Relaxed structures from a DFT study of interstitial Ta in ScAl7N8 (Cm)

They can include metastable forms and reference structures, such as a clean host or a free molecule. Learned potentials proposed many of the starting structures, and made any amorphous part.

A periodic cell (Al28N32Sc4Ta, charge +4, net moment 1 μB), relaxed in HSE06:
65
Lattice="-5.0116 6.3218 5.4805 5.0116 6.3218 -5.4805 -5.0257 6.3218 -5.484" pbc="T T T"
Al 0.221 11.106 -8.19
N -0.692 9.466 -7.532
Al -2.432 12.624 -7.363
N -0.531 12.602 -7.375
Al -2.714 9.466 -7.141
Al -4.567 15.787 -5.63
N 1.855 6.42 -5.537
Al -0.121 6.475 -5.55
Sc 0.001 9.466 -5.524
N 2.064 9.466 -5.492
Al -0.121 12.457 -5.55
N -2.863 12.604 -5.499
Sc -4.967 12.665 -5.468
N -2.657 15.787 -5.514
Al -5.043 9.466 -5.385
N -3.104 9.466 -5.371
Al 2.551 7.899 -4.565
N -5.602 7.922 -4.52
Al -2.48 7.9 -4.485
N -0.618 7.878 -4.487
N -5.602 11.01 -4.52
Al -2.48 11.031 -4.485
N -0.618 11.053 -4.487
Al -2.371 14.121 -4.528
N -5.271 14.421 -4.514
N -5.268 17.155 -4.513
N 1.933 4.689 -2.751
Al -4.949 7.886 -2.776
N 1.949 7.858 -2.755
Al -4.949 11.045 -2.776
N -2.928 4.717 -2.726
N -3.053 7.904 -2.674
Al 0.046 7.881 -2.747
N -3.053 11.027 -2.674
Al 0.046 11.05 -2.747
Al -4.792 14.147 -2.711
N -2.929 14.215 -2.727
Al -0.041 4.751 -2.614
N -5.589 9.466 -2.054
Al -7.447 9.466 -2.014
N -0.589 6.339 -1.892
Al -7.443 12.629 -1.883
N -0.59 12.593 -1.892
N -5.543 12.651 -1.894
Al -2.38 3.144 -1.791
N -0.485 3.144 -1.778
Al -2.463 6.332 -1.813
Al -2.402 9.466 -1.791
N -0.461 9.466 -1.791
Al -2.463 12.6 -1.813
N -3.157 6.19 -0.057
Sc -5.356 9.466 -0.111
Sc -9.979 12.588 0.012
N -7.874 12.649 -0.019
N -3.079 9.466 0.113
Al -2.461 4.71 0.916
Al -3.418 7.695 0.892
Al -3.419 11.237 0.892
N -5.375 7.719 0.981
Al -7.383 11.132 0.952
N -5.375 11.212 0.981
Ta -1.561 9.467 1.529
N -3.063 4.752 2.726
N -3.079 7.921 2.729
Al -5.052 7.859 2.866

A periodic cell (Al28N32Sc4Ta, charge +3, net moment 2 μB), relaxed in HSE06:
65
Lattice="-5.0116 6.3218 5.4805 5.0116 6.3218 -5.4805 -5.0257 6.3218 -5.484" pbc="T T T"
Al -0.181 11.217 -8.076
N -0.552 9.467 -7.477
Al -2.503 9.467 -7.298
Al -2.487 12.696 -7.264
N -0.574 12.739 -7.22
N -2.952 6.3 -5.463
N 2.003 6.35 -5.473
N -3.011 9.467 -5.465
Sc 0.008 9.467 -5.469
N 2.063 9.467 -5.459
N -2.952 12.633 -5.463
Sc -5.022 12.671 -5.458
Sc -5.022 18.906 -5.458
Al 0.09 6.34 -5.423
Al -4.968 9.467 -5.431
N -2.574 15.789 -5.36
Al -2.463 7.874 -4.561
Al -2.463 11.06 -4.561
N -0.583 7.804 -4.508
Al 2.565 7.923 -4.511
N -5.595 7.953 -4.512
N -5.595 10.981 -4.512
N -0.583 11.13 -4.508
Al -2.222 14.046 -4.548
N -5.692 14.335 -4.437
N -5.692 17.243 -4.437
Ta -4.112 15.789 -3.966
N -3.117 4.686 -2.775
N -3.116 7.847 -2.771
Al -5.001 7.916 -2.76
Al -5.001 11.018 -2.76
N -3.116 11.086 -2.771
N -3.117 14.248 -2.775
N 1.985 4.762 -2.65
Al 0.005 7.875 -2.741
N 1.918 7.906 -2.697
Al 0.005 11.059 -2.741
Al 0.08 4.756 -2.649
Al -5.193 14.039 -2.595
N -5.584 9.467 -1.956
Al -2.608 9.467 -2.02
N -0.629 6.314 -1.903
N -0.68 9.467 -1.933
N -0.629 12.62 -1.903
N -0.493 3.145 -1.801
Al -2.505 6.312 -1.842
Al -7.475 9.467 -1.826
Al -7.499 12.56 -1.783
Al -2.505 12.622 -1.842
Al -2.371 3.145 -1.735
N -5.586 12.516 -1.74
Al -0.969 9.467 -0.143
N -3.009 6.262 0.007
Sc -5.073 9.467 -0.002
N -2.87 9.467 -0.035
Al -4.922 6.272 0.057
Al -7.234 11.21 0.932
Al -2.447 4.689 0.969
N -5.397 7.758 1.044
Al -2.614 7.81 1.006
Al -2.615 11.123 1.006
N -5.397 11.176 1.044
N -3.093 4.706 2.783
Al -4.932 7.856 2.831
N -3.027 7.85 2.83

A periodic cell (Al28N32Sc4Ta, charge +2, net moment 3 μB), relaxed in HSE06:
65
Lattice="-5.0116 6.3218 5.4805 5.0116 6.3218 -5.4805 -5.0257 6.3218 -5.484" pbc="T T T"
Al -0.138 11.223 -8.072
N -0.551 9.482 -7.464
Al -2.496 9.482 -7.29
Al -2.475 12.706 -7.258
N -0.564 12.748 -7.22
N -2.918 6.314 -5.454
N 1.994 6.37 -5.469
N -3.009 9.482 -5.454
Sc 0.023 9.482 -5.466
N 2.078 9.482 -5.46
N -2.918 12.65 -5.454
Al 0.089 6.359 -5.418
Al -4.969 9.482 -5.429
Sc -4.994 12.734 -5.437
Sc -4.994 18.874 -5.437
Al -2.453 7.888 -4.554
Al -2.453 11.076 -4.554
N -0.574 7.826 -4.502
Al 2.577 7.933 -4.515
N -5.581 7.953 -4.522
N -5.581 11.012 -4.522
N -0.574 11.139 -4.502
Al -2.21 14.084 -4.535
N -5.755 14.33 -4.404
N -5.755 17.278 -4.404
Ta -4.145 15.804 -4.023
N -3.097 4.713 -2.76
Al -4.991 7.922 -2.766
N -3.111 7.856 -2.769
Al -4.991 11.043 -2.766
N -3.111 11.109 -2.769
N -3.097 14.252 -2.76
Al 0.01 7.898 -2.732
N 1.93 7.923 -2.694
Al 0.01 11.066 -2.732
Al 0.078 4.779 -2.626
N 1.971 4.776 -2.627
Al -5.15 14.064 -2.592
N -5.554 9.482 -1.98
Al -2.63 9.482 -2.006
N -0.711 9.482 -1.955
N -0.618 6.345 -1.881
N -0.618 12.62 -1.881
Al -2.383 3.16 -1.758
N -0.499 3.16 -1.795
Al -2.495 6.325 -1.831
Al -7.452 9.482 -1.811
Al -7.486 12.581 -1.777
Al -2.495 12.64 -1.831
N -5.575 12.538 -1.74
Al -0.968 9.482 -0.146
N -3.017 6.273 0.011
Sc -5.124 9.482 0.007
N -2.889 9.482 -0.035
Al -4.922 6.284 0.062
N -7.441 9.482 0.108
Al -7.222 11.203 0.945
Al -2.434 4.71 0.966
Al -2.641 7.832 1.018
Al -2.641 11.133 1.018
N -5.373 7.757 1.067
N -5.373 11.208 1.066
N -3.082 4.72 2.787
Al -4.933 7.864 2.855
N -3.04 7.866 2.854

A periodic cell (Al28N32Sc4Ta, charge +1, net moment 2 μB), relaxed in HSE06:
65
Lattice="-5.0116 6.3218 5.4805 5.0116 6.3218 -5.4805 -5.0257 6.3218 -5.484" pbc="T T T"
Al -0.133 11.225 -8.096
N -0.555 9.482 -7.473
Al -2.502 9.482 -7.311
Al -2.487 12.696 -7.278
N -0.579 12.749 -7.231
N -2.919 6.324 -5.474
N 1.973 6.365 -5.484
Al -4.994 9.482 -5.454
N -3.027 9.482 -5.474
Sc 0.007 9.482 -5.48
N 2.061 9.482 -5.485
N -2.919 12.64 -5.474
Al 0.073 6.352 -5.436
Sc -4.998 12.767 -5.445
Sc -4.998 18.84 -5.445
Al -2.469 7.892 -4.568
Al -2.469 11.071 -4.568
N -0.588 7.819 -4.528
N -5.597 7.949 -4.549
Al 2.564 7.929 -4.538
N -5.597 11.015 -4.548
N -0.588 11.144 -4.528
Al -2.226 14.072 -4.54
N -5.792 14.294 -4.373
N -5.792 17.313 -4.373
Ta -4.162 15.804 -4.1
N -3.114 4.737 -2.776
Al -5.022 7.92 -2.787
N -3.146 7.853 -2.79
Al -0.01 7.9 -2.757
Al -5.022 11.043 -2.787
N -3.146 11.11 -2.79
Al -0.01 11.064 -2.757
N -3.114 14.227 -2.776
N 1.915 7.923 -2.709
Al 0.054 4.782 -2.633
N 1.94 4.77 -2.638
Al -5.145 14.061 -2.616
N -0.788 9.482 -2.073
N -5.58 9.482 -1.995
Al -2.667 9.482 -2.023
N -0.639 6.355 -1.892
N -0.639 12.609 -1.892
Al -2.431 3.16 -1.807
N -0.537 3.16 -1.815
Al -2.516 6.331 -1.847
Al -7.488 9.482 -1.793
N -5.59 12.537 -1.75
Al -7.498 12.59 -1.798
Al -2.516 12.632 -1.847
Al -0.876 9.482 -0.232
N -2.875 9.482 -0.063
Al -4.938 6.29 0.045
N -3.038 6.277 -0.004
Sc -5.145 9.482 -0.001
N -7.403 9.482 0.128
Al -2.448 4.713 0.943
Al -7.237 11.214 0.94
Al -2.636 7.845 1.001
Al -2.637 11.119 1.001
N -5.385 7.751 1.059
N -5.385 11.212 1.059
N -3.097 4.718 2.772
Al -4.958 7.86 2.847
N -3.071 7.872 2.842

A periodic cell (Al28N32Sc4Ta, net moment 1 μB), relaxed in HSE06:
65
Lattice="-5.0116 6.3218 5.4805 5.0116 6.3218 -5.4805 -5.0257 6.3218 -5.484" pbc="T T T"
Al -0.152 11.245 -8.068
N -0.565 9.499 -7.463
Al -2.515 9.505 -7.315
Al -2.505 12.713 -7.274
N -0.595 12.777 -7.215
N -2.855 6.396 -5.522
Al 0.024 6.362 -5.456
N 1.928 6.372 -5.488
Al -4.998 9.472 -5.455
N -3.031 9.507 -5.474
Sc 0.016 9.496 -5.484
N 2.068 9.484 -5.472
N -2.931 12.658 -5.468
Sc -5.012 12.783 -5.459
Sc -4.922 18.738 -5.429
N -5.588 7.921 -4.565
Al -2.461 7.922 -4.572
N -5.598 11.02 -4.563
Al -2.471 11.092 -4.567
N -0.584 7.844 -4.534
Al 2.572 7.913 -4.549
N -0.588 11.157 -4.528
Al -2.231 14.098 -4.541
N -5.805 14.316 -4.416
N -5.874 17.354 -4.299
Ta -4.178 15.875 -4.089
Al -5.028 7.931 -2.802
N -3.154 7.866 -2.797
Al -0.014 7.914 -2.768
Al -5.015 11.065 -2.803
N -3.142 11.13 -2.792
N -3.087 14.245 -2.769
N -3.121 4.759 -2.729
Al 0.008 4.793 -2.654
N 1.911 7.933 -2.719
Al -0.008 11.069 -2.749
Al -5.114 14.105 -2.667
N 1.89 4.79 -2.627
N -0.809 9.485 -2.103
N -5.573 9.502 -2.025
Al -2.68 9.495 -2.019
Al -2.522 6.346 -1.854
N -0.649 6.374 -1.904
N -0.634 12.605 -1.871
Al -2.434 3.179 -1.798
N -0.544 3.167 -1.813
Al -7.489 9.494 -1.801
Al -7.481 12.631 -1.834
N -5.579 12.577 -1.8
Al -2.512 12.649 -1.835
Al -0.845 9.546 -0.254
N -2.889 9.512 -0.075
N -3.039 6.297 -0.005
Sc -5.183 9.489 -0.009
Al -4.938 6.307 0.053
N -7.354 9.436 0.085
Al -2.447 4.728 0.936
Al -7.343 11.199 0.866
Al -2.639 7.884 0.976
Al -2.676 11.136 1.009
N -5.452 11.225 1.043
N -5.384 7.752 1.076
N -3.09 4.741 2.76
N -3.077 7.906 2.818
Al -4.964 7.86 2.859

A periodic cell (Al28N32Sc4Ta, charge -1, net moment 2 μB), relaxed in HSE06:
65
Lattice="-5.0116 6.3218 5.4805 5.0116 6.3218 -5.4805 -5.0257 6.3218 -5.484" pbc="T T T"
Al 0.008 10.997 -8.234
N -0.651 9.433 -7.468
Al -2.499 9.456 -7.396
Al -2.547 12.616 -7.398
N -0.622 12.584 -7.355
N -2.98 9.481 -5.556
N 2.027 6.352 -5.459
Al -4.886 9.419 -5.458
Sc -0.007 9.59 -5.544
N 2.142 9.562 -5.467
N -2.906 12.66 -5.507
N -3.156 15.819 -5.475
Al -0.74 12.832 -5.345
Al -2.38 7.937 -4.677
N -0.504 7.841 -4.582
Al 2.627 7.939 -4.577
N -5.534 7.958 -4.499
Al -2.597 11.046 -4.513
N -5.544 14.248 -4.528
Al -2.769 14.29 -4.458
N -5.543 17.309 -4.516
N -5.3 10.849 -4.382
N -0.71 11.174 -4.45
N -2.984 7.997 -2.906
Al 0.209 7.978 -2.86
N -2.997 4.747 -2.778
Al 0.135 4.685 -2.848
N 1.996 4.695 -2.807
N 2.063 7.94 -2.779
Al 0.069 11.091 -2.76
Al -4.92 7.859 -2.701
N -3.014 11.065 -2.662
Al -5.035 14.187 -2.718
Al -4.872 10.985 -2.604
N -3.171 14.245 -2.603
Al -2.05 6.474 -2.343
N -0.239 6.351 -2.16
Al -2.349 9.483 -1.864
N -0.458 9.467 -1.895
N -0.574 12.636 -1.905
Al -2.354 3.151 -1.839
N -0.453 3.177 -1.797
N -5.57 9.414 -1.85
Al -7.427 12.622 -1.843
N -5.53 12.591 -1.824
Al -2.464 12.659 -1.821
Al -7.462 9.434 -1.746
Ta -3.41 5.571 -0.614
Sc -0.252 6.209 -0.091
N -3.979 7.251 0.022
Sc -4.832 9.248 0.045
Al -0.047 9.472 -0.017
N -2.738 9.551 -0.044
Sc -9.943 12.627 0.002
N -7.884 12.637 -0.011
Al -4.938 12.615 0.011
Al -2.465 7.869 0.89
Al -7.414 11.01 0.864
N -5.529 11.067 0.895
Al -2.383 11.08 0.897
Al -2.13 4.57 1.232
N -5.993 8.012 1.21
Al -4.993 7.873 2.745
N -3.069 7.863 2.741
N -3.015 4.681 2.878

A periodic cell (Al28N32Sc4Ta, charge -2, net moment 1 μB), relaxed in HSE06:
65
Lattice="-5.0116 6.3218 5.4805 5.0116 6.3218 -5.4805 -5.0257 6.3218 -5.484" pbc="T T T"
Al -0.008 11.054 -8.286
N -0.503 12.653 -7.372
N -0.687 9.631 -7.338
Al -2.467 12.668 -7.325
Al -2.563 15.804 -7.344
Al -2.517 9.638 -7.217
N -3.302 12.357 -5.766
N -3.248 16.022 -5.609
N 1.951 6.323 -5.484
Sc -0.041 9.542 -5.459
N 2.026 9.515 -5.456
N -3.055 6.346 -5.433
Al 0.007 6.286 -5.444
Al -4.985 9.529 -5.397
N -3.06 9.5 -5.387
Al 2.503 7.922 -4.577
N -0.611 7.834 -4.546
Al -2.501 7.906 -4.544
N -5.644 7.998 -4.528
Al -2.685 11.183 -4.519
N -0.618 11.327 -4.532
Ta -3.19 14.202 -4.516
N -5.703 17.351 -4.535
N -5.617 10.937 -4.404
N -5.729 14.426 -4.446
Al -1.163 13.132 -3.965
N -3.118 4.721 -2.767
Al 0.04 4.806 -2.76
N 1.921 4.769 -2.795
Al -5.029 7.948 -2.76
Al 0.012 7.908 -2.771
N 1.908 7.916 -2.775
N -3.127 7.908 -2.75
Al -5.035 11.027 -2.658
N -3.157 11.001 -2.671
Al 0.021 11.084 -2.738
Al -5.261 14.283 -2.629
N -3.422 14.355 -2.384
N -0.639 6.364 -2.061
N -0.656 12.754 -2.052
Al -2.461 6.307 -1.986
N -5.703 9.455 -1.905
N -0.623 9.514 -1.906
Al -2.697 12.704 -1.928
Al -2.459 3.176 -1.832
N -0.496 3.23 -1.766
Al -2.555 9.469 -1.805
N -5.622 12.593 -1.76
Al -7.479 12.619 -1.738
Al -4.642 6.25 -0.208
N -2.771 6.191 -0.132
Sc -0.267 6.34 -0.012
N -3.057 9.498 -0.033
Al -0.145 9.539 -0.036
Sc -0.099 12.658 -0.042
Sc -5.43 9.223 0.138
Al -2.566 11.023 0.884
Al -7.527 11.084 0.924
Al -2.422 4.686 0.964
Al -2.676 7.949 0.974
N -5.643 11.12 0.971
N -4.565 7.592 1.107
N -3.117 4.793 2.733
Al -4.7 8.045 2.929
N -2.865 7.963 3.004

A periodic cell (Al28N32Sc4Ta, charge -3, net moment 2 μB), relaxed in HSE06:
65
Lattice="-5.0116 6.3218 5.4805 5.0116 6.3218 -5.4805 -5.0257 6.3218 -5.484" pbc="T T T"
Al -0.011 11.044 -8.296
N -0.495 12.643 -7.386
N -0.689 9.626 -7.337
Al -2.463 12.71 -7.276
Al -2.566 15.785 -7.327
Al -2.521 9.646 -7.21
N -3.338 12.292 -5.758
N -3.231 16.108 -5.623
Sc -0.018 9.538 -5.465
N 2.043 9.514 -5.476
Al 0.008 6.287 -5.438
N -3.042 6.369 -5.425
Al -4.979 9.542 -5.389
N -3.054 9.497 -5.374
Al 2.513 7.92 -4.594
Ta -3.191 14.149 -4.59
N -0.599 7.844 -4.537
Al -2.489 7.915 -4.534
N -5.634 7.992 -4.539
Al -2.677 11.174 -4.5
N -0.605 11.316 -4.531
N -5.699 17.336 -4.545
N -5.625 10.942 -4.396
N -5.746 14.412 -4.425
Al -1.163 13.131 -3.956
N -3.126 4.729 -2.763
Al 0.051 4.814 -2.762
N 1.932 4.785 -2.787
Al -5.033 7.948 -2.763
N 1.913 7.916 -2.805
N -3.129 7.915 -2.745
Al 0.024 7.913 -2.748
Al -5.047 11.025 -2.652
N -3.167 10.995 -2.658
Al 0.029 11.083 -2.738
Al -5.241 14.283 -2.632
N -3.417 14.337 -2.38
N -0.658 6.364 -2.081
N -0.662 12.753 -2.052
Al -2.474 6.308 -1.989
Al -2.447 3.161 -1.884
N -5.706 9.452 -1.911
N -0.627 9.524 -1.909
Al -2.703 12.696 -1.926
Al -2.557 9.471 -1.789
N -5.625 12.598 -1.755
N -0.485 3.254 -1.749
Al -7.483 12.629 -1.736
Al -4.652 6.258 -0.213
N -2.774 6.189 -0.137
Sc -0.299 6.352 -0.038
N -3.056 9.499 -0.025
Al -0.103 9.509 -0.037
N -3.059 12.639 -0.004
Sc -0.08 12.642 -0.044
Sc -5.504 9.192 0.154
Al -2.56 11.018 0.89
Al -7.521 11.096 0.936
Al -2.424 4.682 0.96
Al -2.682 7.957 0.984
N -5.638 11.125 0.974
N -4.56 7.586 1.102
N -3.114 4.8 2.728
Al -4.726 8.067 2.919
N -2.891 7.973 3.014

A periodic cell (Al28N32Sc4Ta, charge +3), relaxed in HSE06:
65
Lattice="-5.0116 6.3218 5.4805 5.0116 6.3218 -5.4805 -5.0257 6.3218 -5.484" pbc="T T T"
Sc -0.019 12.617 -10.93
Al -0.138 11.228 -8.069
N -0.543 9.482 -7.46
Al -2.484 9.482 -7.294
Al -2.475 12.702 -7.257
N -0.565 12.75 -7.205
N -2.958 6.322 -5.455
N 2.015 6.36 -5.461
N -3.016 9.482 -5.465
Sc 0.004 9.483 -5.458
N 2.058 9.482 -5.468
N -2.958 12.642 -5.454
Sc -5.03 12.67 -5.45
Al 0.103 6.353 -5.418
Al -4.98 9.482 -5.433
N -2.581 15.804 -5.339
Al -2.467 7.9 -4.552
Al -2.467 11.065 -4.553
N -0.585 7.81 -4.504
Al 2.563 7.943 -4.51
N -5.599 7.979 -4.5
N -5.599 10.986 -4.5
N -0.585 11.155 -4.504
Al -2.199 13.995 -4.489
N -5.661 14.33 -4.406
N -5.66 17.278 -4.405
Ta -4.055 15.802 -4.098
N -3.136 4.717 -2.774
N -3.119 7.87 -2.762
N -3.119 11.095 -2.762
N -3.135 14.247 -2.773
Al -5.003 7.931 -2.747
Al 0.003 7.887 -2.737
N 1.92 7.918 -2.688
Al -5.003 11.035 -2.748
Al 0.003 11.078 -2.737
Al 0.089 4.764 -2.64
N 1.99 4.774 -2.646
Al -5.149 14.059 -2.59
Al -2.596 9.482 -2.007
N -0.689 9.482 -1.957
N -0.635 6.323 -1.903
N -5.589 9.483 -1.935
N -0.634 12.642 -1.903
Al -2.406 3.16 -1.771
N -0.511 3.16 -1.803
Al -2.511 6.335 -1.832
Al -7.473 9.482 -1.84
Al -7.487 12.584 -1.776
Al -2.511 12.629 -1.831
N -5.576 12.537 -1.725
Al -0.916 9.482 -0.144
N -2.997 6.283 0.019
Sc -5.037 9.482 0.007
N -2.841 9.482 -0.023
Al -4.908 6.29 0.063
Al -2.448 4.7 0.97
N -5.392 7.778 1.05
Al -2.576 7.831 1.018
Al -2.575 11.134 1.018
N -5.392 11.186 1.05
Al -7.211 11.292 0.992
N -3.091 4.725 2.793
Al -4.923 7.879 2.84
N -3.022 7.869 2.835

A periodic cell (Al28N32Sc4Ta, charge +1), relaxed in HSE06:
65
Lattice="-5.0116 6.3218 5.4805 5.0116 6.3218 -5.4805 -5.0257 6.3218 -5.484" pbc="T T T"
Al -0.149 11.249 -8.123
N -0.564 9.499 -7.497
Al -2.509 9.498 -7.329
Al -2.497 12.713 -7.288
N -0.587 12.766 -7.242
N -2.921 6.361 -5.502
N 1.948 6.382 -5.489
Al -4.994 9.492 -5.463
N -3.03 9.499 -5.488
Sc 0.006 9.498 -5.507
N 2.058 9.494 -5.479
N -2.944 12.646 -5.487
Sc -5.018 12.73 -5.463
Sc -4.994 18.885 -5.454
Al 0.041 6.37 -5.444
Al -2.468 7.914 -4.576
Al -2.472 11.085 -4.575
Al -2.279 14.1 -4.565
N -0.592 7.852 -4.521
Al 2.553 7.938 -4.543
N -5.603 7.97 -4.545
N -5.606 11.011 -4.542
N -0.593 11.146 -4.522
N -5.769 14.306 -4.44
N -5.799 17.351 -4.417
Ta -4.138 15.831 -3.991
Al -5.011 7.939 -2.788
N -3.129 7.885 -2.79
Al -0.008 7.917 -2.753
Al -5.007 11.055 -2.787
N -3.125 11.107 -2.788
Al -0.006 11.078 -2.752
N -3.094 14.222 -2.756
N -3.11 4.769 -2.745
Al 0.031 4.792 -2.662
N 1.926 4.788 -2.656
N 1.911 7.935 -2.721
Al -5.128 14.076 -2.655
N -5.574 9.498 -2.004
Al -2.63 9.496 -1.999
N -0.715 9.497 -1.966
Al -2.517 6.346 -1.854
N -0.639 6.367 -1.906
N -0.632 12.623 -1.896
Al -2.429 3.175 -1.792
N -0.536 3.173 -1.821
Al -7.469 9.496 -1.836
Al -7.496 12.612 -1.82
N -5.591 12.56 -1.777
Al -2.511 12.646 -1.848
Al -0.922 9.513 -0.135
Al -4.956 6.302 0.042
N -3.048 6.291 -0.006
Sc -5.176 9.494 -0.009
N -2.895 9.499 -0.049
N -7.471 9.478 0.063
Al -2.458 4.725 0.939
Al -7.313 11.21 0.896
N -5.429 7.764 1.047
Al -2.635 7.848 0.984
N -5.446 11.223 1.039
Al -2.651 11.155 0.991
N -3.099 4.738 2.76
Al -4.97 7.875 2.825
N -3.074 7.89 2.814

A periodic cell (Al28N32Sc4Ta, charge -1), relaxed in HSE06:
65
Lattice="-5.0116 6.3218 5.4805 5.0116 6.3218 -5.4805 -5.0257 6.3218 -5.484" pbc="T T T"
Al 0.01 11.03 -8.206
Al -2.493 9.471 -7.395
N -0.634 9.454 -7.442
Al -2.562 12.626 -7.404
N -0.657 12.624 -7.388
N -3.001 9.49 -5.578
N -2.867 6.319 -5.479
N 2.021 6.344 -5.459
Al -4.9 9.42 -5.477
Sc 0.027 9.628 -5.521
N 2.179 9.554 -5.49
N -2.941 12.649 -5.521
N -3.143 15.804 -5.459
Al -0.685 12.766 -5.388
Al -2.376 7.967 -4.704
N -0.495 7.867 -4.598
Al 2.62 7.929 -4.581
N -5.549 7.962 -4.516
Al -2.631 11.045 -4.515
N -5.535 14.265 -4.511
Al -2.745 14.256 -4.474
N -5.537 17.312 -4.501
N -5.29 10.844 -4.38
N -0.75 11.153 -4.43
N -3.004 8.053 -2.952
Al 0.117 4.692 -2.85
Al 0.184 7.977 -2.853
N -2.986 4.725 -2.758
N 1.982 4.702 -2.808
N 2.037 7.948 -2.783
Al 0.061 11.09 -2.755
Al -4.932 7.876 -2.725
N -3.019 11.068 -2.651
Al -5.027 14.2 -2.706
Al -4.871 10.99 -2.598
N -3.161 14.222 -2.622
Al -2.122 6.519 -2.391
N -0.299 6.351 -2.168
Al -2.365 3.109 -1.864
N -5.578 9.418 -1.85
Al -2.354 9.489 -1.858
N -0.464 9.468 -1.877
N -0.571 12.637 -1.9
N -0.466 3.171 -1.821
Al -7.426 12.626 -1.834
N -5.531 12.6 -1.822
Al -2.461 12.65 -1.817
Al -7.469 9.422 -1.729
Ta -3.251 5.576 -0.567
Sc -0.251 6.231 -0.077
N -3.921 7.199 0.003
Sc -4.839 9.237 0.042
N -2.753 9.543 -0.031
Al -0.031 9.477 -0.001
Sc -9.941 12.629 0.006
Al -4.943 12.618 0.012
Al -2.438 7.879 0.909
Al -7.416 11.005 0.873
N -5.534 11.058 0.887
Al -2.384 11.078 0.904
N -5.961 7.951 1.172
Al -2.128 4.534 1.296
Al -4.988 7.863 2.735
N -3.062 7.87 2.745
N -3.024 4.675 2.921

A periodic cell (Al28N32Sc4Ta, charge +2, net moment 1 μB), relaxed in HSE06:
65
Lattice="-5.0116 6.3218 5.4805 5.0116 6.3218 -5.4805 -5.0257 6.3218 -5.484" pbc="T T T"
Al -0.128 11.237 -8.09
N -0.535 9.482 -7.48
Al -2.484 9.482 -7.302
Al -2.475 12.701 -7.261
N -0.565 12.75 -7.214
N -2.933 6.322 -5.458
N 1.996 6.369 -5.466
N -3.007 9.482 -5.465
Sc 0.016 9.482 -5.475
N 2.068 9.482 -5.464
N -2.933 12.643 -5.458
Al 0.09 6.357 -5.417
Al -4.972 9.482 -5.436
Sc -5.008 12.701 -5.441
Sc -5.008 18.908 -5.441
Al -2.457 7.894 -4.552
Al -2.457 11.071 -4.552
N -0.577 7.825 -4.503
Al 2.57 7.938 -4.513
N -5.589 7.97 -4.51
N -5.589 10.995 -4.51
N -0.577 11.14 -4.503
Al -2.222 14.06 -4.526
N -5.726 14.306 -4.407
N -5.726 17.303 -4.408
Ta -4.11 15.805 -4.015
N -3.101 4.736 -2.755
Al -4.996 7.929 -2.755
N -3.114 7.868 -2.765
Al -4.996 11.036 -2.755
N -3.114 11.096 -2.765
N -3.101 14.229 -2.755
Al 0.009 7.897 -2.734
N 1.927 7.922 -2.69
Al 0.009 11.068 -2.734
Al 0.077 4.774 -2.635
N 1.974 4.774 -2.638
Al -5.139 14.05 -2.609
N -5.57 9.482 -1.956
Al -2.609 9.482 -1.993
N -0.698 9.482 -1.955
N -0.621 6.341 -1.889
N -0.621 12.624 -1.889
Al -2.402 3.16 -1.769
N -0.51 3.161 -1.799
Al -2.498 6.332 -1.832
Al -7.464 9.482 -1.805
Al -7.486 12.585 -1.78
Al -2.498 12.632 -1.832
N -5.577 12.536 -1.733
Al -0.92 9.482 -0.134
N -3.015 6.274 0.015
Sc -5.102 9.482 0.015
N -2.864 9.482 -0.026
Al -4.922 6.286 0.063
N -7.5 9.482 0.133
Al -2.442 4.705 0.968
Al -2.608 7.827 1.013
Al -2.608 11.137 1.013
Al -7.234 11.227 0.954
N -5.39 7.761 1.061
N -5.39 11.204 1.061
N -3.084 4.721 2.791
Al -4.935 7.868 2.846
N -3.038 7.869 2.842

A periodic cell (Al28N32Sc4Ta, charge +5), relaxed in DD-RSH-CAM:
65
Lattice="-5.0116 6.3218 5.4805 5.0116 6.3218 -5.4805 -5.0257 6.3218 -5.484" pbc="T T T"
Al 0.234 11.12 -8.166
N -0.712 9.467 -7.541
Al -2.428 12.625 -7.361
N -0.529 12.602 -7.371
Al -2.773 9.464 -7.119
Al -4.544 15.786 -5.668
N 1.86 6.411 -5.536
Al -0.112 6.474 -5.547
Sc -0.008 9.466 -5.513
N 2.058 9.466 -5.499
Al -0.108 12.458 -5.546
Sc -4.979 12.644 -5.475
N -2.879 12.609 -5.498
N -2.673 15.787 -5.504
Al -5.052 9.466 -5.372
N -3.11 9.466 -5.355
Al 2.545 7.899 -4.567
N -5.609 7.923 -4.515
Al -2.481 7.896 -4.479
N -0.622 7.872 -4.49
N -5.609 11.008 -4.515
Al -2.481 11.036 -4.48
N -0.621 11.06 -4.49
Al -2.351 14.109 -4.526
N -5.336 14.427 -4.511
N -5.327 17.15 -4.511
N 1.952 4.664 -2.768
Al -4.948 7.892 -2.774
Al 0.048 7.874 -2.756
N 1.948 7.854 -2.756
Al -4.948 11.04 -2.774
Al 0.048 11.058 -2.756
N -2.93 4.717 -2.732
N -3.052 7.904 -2.67
N -3.053 11.028 -2.671
Al -4.781 14.135 -2.688
N -2.933 14.215 -2.734
Al -0.038 4.749 -2.622
N -5.59 9.466 -2.051
Al -7.441 9.465 -2.03
N -0.584 6.331 -1.896
Al -7.44 12.628 -1.881
N -0.586 12.6 -1.896
N -5.542 12.652 -1.892
Al -2.37 3.143 -1.791
N -0.469 3.143 -1.779
Al -2.459 6.336 -1.813
Al -2.399 9.466 -1.797
N -0.455 9.466 -1.793
Al -2.461 12.596 -1.813
N -3.149 6.199 -0.055
Sc -5.356 9.465 -0.113
Sc -9.989 12.611 0.004
N -7.889 12.644 -0.018
N -3.042 9.467 0.137
Al -2.466 4.71 0.914
Al -3.421 7.705 0.885
Al -3.426 11.227 0.884
N -5.371 7.722 0.977
Al -7.364 11.143 0.955
N -5.372 11.209 0.977
Ta -1.489 9.473 1.544
N -3.064 4.755 2.725
N -3.061 7.943 2.715
Al -5.048 7.859 2.858
